Relaxed structures: Im-3m W(110) on P6/mmm LaCu2(0001)

7 cells of W(110) on 3 of LaCu2(0001), with [1-10] along [11-20]; the film is strained by +0.7% and −4.1% in the plane and +1.6% along its normal. The learned potential PET-MAD placed the film on the substrate, for up to three pairs of terminations. DFT then relaxed up to 6 Å on each side of the interface, with the rest of the substrate held and the rest of the film rigid, and the same atoms of each slab alone.

The interface (Cu18La9W42), relaxed in r2SCAN+rVV10:
69
Lattice="4.2833 0 0 -2.1417 11.1284 0 0 0 35.84" pbc="T T F"
La 2.144 3.703 6.694
La 0.002 7.413 6.694
La -2.14 11.122 6.694
Cu 2.146 1.233 8.328
Cu 0.002 2.469 8.33
Cu 0.004 4.942 8.328
Cu 2.144 6.179 8.33
Cu 2.146 8.652 8.328
Cu 0.002 9.888 8.33
La 2.135 3.703 10.286
La -0.007 7.413 10.286
La 2.135 11.122 10.286
Cu 2.104 1.199 12.053
Cu -0.031 2.499 12.052
Cu 0.02 5.008 12.167
Cu 0.026 9.819 12.171
Cu 2.182 6.218 12.285
Cu 2.178 8.611 12.293
La 2.114 3.718 13.909
La 2.108 11.115 13.913
La 0.193 7.414 14.495
Cu 1.118 1.464 15.916
Cu 3.26 2.251 15.917
Cu 0.24 4.342 15.986
Cu 2.394 5.874 16.017
Cu 2.391 8.966 16.016
Cu 0.235 10.5 15.986
W 2.504 4.227 17.954
W 0.357 5.854 17.971
W 2.503 7.422 18.04
W 0.36 8.99 17.968
W -1.78 10.617 17.956
W 2.531 1.048 18.061
W 0.388 2.668 18.06
W 0.372 4.256 20.249
W 2.51 5.832 20.247
W 2.508 9.014 20.247
W 0.371 10.59 20.249
W 0.376 1.058 20.281
W 2.517 2.659 20.281
W 0.363 7.423 20.272
W 2.514 1.062 22.547
W 0.372 2.656 22.548
W 2.512 4.246 22.529
W 0.371 5.834 22.532
W 2.513 7.423 22.547
W 0.369 9.012 22.532
W -1.771 10.6 22.53
W 0.372 1.064 24.812
W 2.513 2.654 24.812
W 0.372 4.244 24.812
W 2.513 5.833 24.812
W 0.372 7.423 24.812
W 2.513 9.013 24.812
W 0.372 10.603 24.812
W 2.513 1.062 27.07
W 0.371 2.652 27.07
W 2.513 4.242 27.07
W 0.371 5.832 27.07
W 2.513 7.421 27.07
W 0.371 9.011 27.07
W -1.77 10.601 27.07
W 0.37 1.062 29.256
W 2.512 2.651 29.256
W 0.37 4.241 29.256
W 2.512 5.831 29.256
W 0.37 7.421 29.256
W 2.512 9.01 29.256
W 0.37 10.6 29.256

The strained slab of Im-3m W(110) alone (W42), relaxed in r2SCAN+rVV10:
42
Lattice="4.2833 0 0 -2.1417 11.1284 0 0 0 25.6" pbc="T T F"
W 2.512 1.067 7.156
W 0.371 2.657 7.156
W 2.512 4.247 7.156
W 0.371 5.837 7.156
W 2.512 7.426 7.156
W 0.371 9.016 7.156
W -1.771 10.606 7.156
W 0.37 1.069 9.379
W 2.512 2.659 9.379
W 0.37 4.248 9.379
W 2.512 5.838 9.379
W 0.37 7.428 9.379
W 2.512 9.018 9.379
W 0.37 10.607 9.379
W 2.512 1.069 11.661
W 0.37 2.659 11.661
W 2.512 4.249 11.661
W 0.37 5.838 11.661
W 2.512 7.428 11.661
W 0.37 9.018 11.661
W -1.771 10.608 11.661
W 0.37 1.07 13.935
W 2.512 2.66 13.935
W 0.37 4.249 13.935
W 2.512 5.839 13.935
W 0.37 7.429 13.935
W 2.512 9.019 13.935
W 0.37 10.608 13.935
W 2.512 1.068 16.193
W 0.37 2.658 16.193
W 2.512 4.248 16.193
W 0.37 5.837 16.193
W 2.512 7.427 16.193
W 0.37 9.017 16.193
W -1.772 10.607 16.193
W 0.369 1.067 18.379
W 2.51 2.657 18.379
W 0.369 4.247 18.379
W 2.51 5.837 18.379
W 0.369 7.426 18.379
W 2.511 9.016 18.379
W 0.369 10.606 18.379

The interface (Cu18La9W42), relaxed in r2SCAN+rVV10:
69
Lattice="4.2833 0 0 -2.1417 11.1284 0 0 0 38.4" pbc="T T F"
Cu 2.147 1.245 7.553
Cu 0.005 2.481 7.55
Cu 0.005 4.955 7.553
Cu 2.147 6.19 7.55
Cu 2.147 8.664 7.553
Cu 0.005 9.9 7.55
La 0.006 0.005 9.31
La 2.148 3.714 9.31
La 0.006 7.424 9.31
Cu 2.143 1.24 11.232
Cu -0.001 2.476 11.234
Cu 0.001 4.949 11.232
Cu 2.141 6.186 11.234
Cu 2.143 8.659 11.232
Cu -0.001 9.895 11.234
La 4.274 0 13.128
La 2.148 3.715 13.123
La -0.005 7.426 13.106
Cu 2.138 1.246 14.983
Cu -0.004 2.476 14.982
Cu 0.008 4.946 14.96
Cu 2.148 6.186 14.992
Cu 2.137 8.669 15.007
Cu -0.005 9.905 14.976
La 2.144 3.768 16.923
La -0.005 7.407 16.92
La 2.139 11.108 16.927
W 0.063 4.335 19.59
W 2.204 5.91 19.594
W 2.209 9.098 19.607
W 0.064 10.679 19.602
W 0.066 1.167 19.691
W 2.206 2.716 19.703
W 0.069 7.509 19.771
W 2.209 1.153 21.914
W 0.065 2.73 21.913
W 2.207 4.335 21.885
W 0.069 5.906 21.902
W 2.209 7.508 21.918
W 0.064 9.106 21.905
W 2.209 10.68 21.886
W 0.068 1.147 24.184
W 2.207 2.738 24.184
W 0.066 4.33 24.174
W 2.209 5.915 24.177
W 0.067 7.506 24.183
W 2.208 9.097 24.179
W 0.067 10.684 24.174
W 2.208 1.148 26.45
W 0.067 2.737 26.45
W 2.208 4.327 26.45
W 0.067 5.917 26.45
W 2.208 7.507 26.45
W 0.067 9.096 26.45
W 2.208 10.686 26.45
W 0.067 1.146 28.708
W 2.208 2.736 28.708
W 0.067 4.325 28.708
W 2.208 5.915 28.708
W 0.067 7.505 28.708
W 2.208 9.095 28.708
W 0.067 10.684 28.708
W 2.207 1.145 30.894
W 0.065 2.735 30.894
W 2.207 4.324 30.894
W 0.065 5.914 30.894
W 2.207 7.504 30.894
W 0.065 9.094 30.894
W 2.207 10.684 30.894
